Relaxed crystal structures

SrHg2Bi (Cmcm), relaxed in r2SCAN:
{"group": "Cmcm", "cell": {"a": 6.683, "b": 13.307, "c": 5.266}, "sites": [["Sr", "4c", 0, 0.1881, 0.25], ["Hg", "8g", 0.2684, 0.4255, 0.25], ["Bi", "4c", 0, 0.6349, 0.25]]}

TiNb2Bi (Ama2), relaxed in r2SCAN:
{"group": "Ama2", "cell": {"a": 5.345, "b": 7.499, "c": 7.568}, "sites": [["Nb", "4a", 0, 0, 0], ["Bi", "4b", 0.25, 0.2393, 0.2594], ["Ti", "4b", 0.25, 0.3691, 0.8901], ["Nb", "4b", 0.25, 0.6225, 0.1373]]}

Ti2NbBi (Ama2), relaxed in r2SCAN:
{"group": "Ama2", "cell": {"a": 5.34, "b": 7.498, "c": 7.541}, "sites": [["Ti", "4a", 0, 0, 0], ["Bi", "4b", 0.25, 0.2395, 0.2617], ["Ti", "4b", 0.25, 0.3682, 0.8944], ["Nb", "4b", 0.25, 0.6211, 0.1407]]}

Rh2TlBi (P-6m2), relaxed in r2SCAN:
{"group": "P-6m2", "cell": {"a": 4.043, "c": 5.815}, "sites": [["Rh", "2g", 0, 0, 0.2551], ["Tl", "1c", "1/3", "2/3", 0], ["Bi", "1f", "2/3", "1/3", 0.5]]}

TlPb2Bi (I-4m2), relaxed in r2SCAN:
{"group": "I-4m2", "cell": {"a": 4.97, "c": 10.149}, "sites": [["Tl", "2a", 0, 0, 0], ["Pb", "2b", 0, 0, 0.5], ["Bi", "2c", 0, 0.5, 0.25], ["Pb", "2d", 0, 0.5, 0.75]]}

Zr2BiTe (P-6m2), relaxed in r2SCAN:
{"group": "P-6m2", "cell": {"a": 3.88, "c": 7.773}, "sites": [["Zr", "2g", 0, 0, 0.2459], ["Te", "1c", "1/3", "2/3", 0], ["Bi", "1f", "2/3", "1/3", 0.5]]}
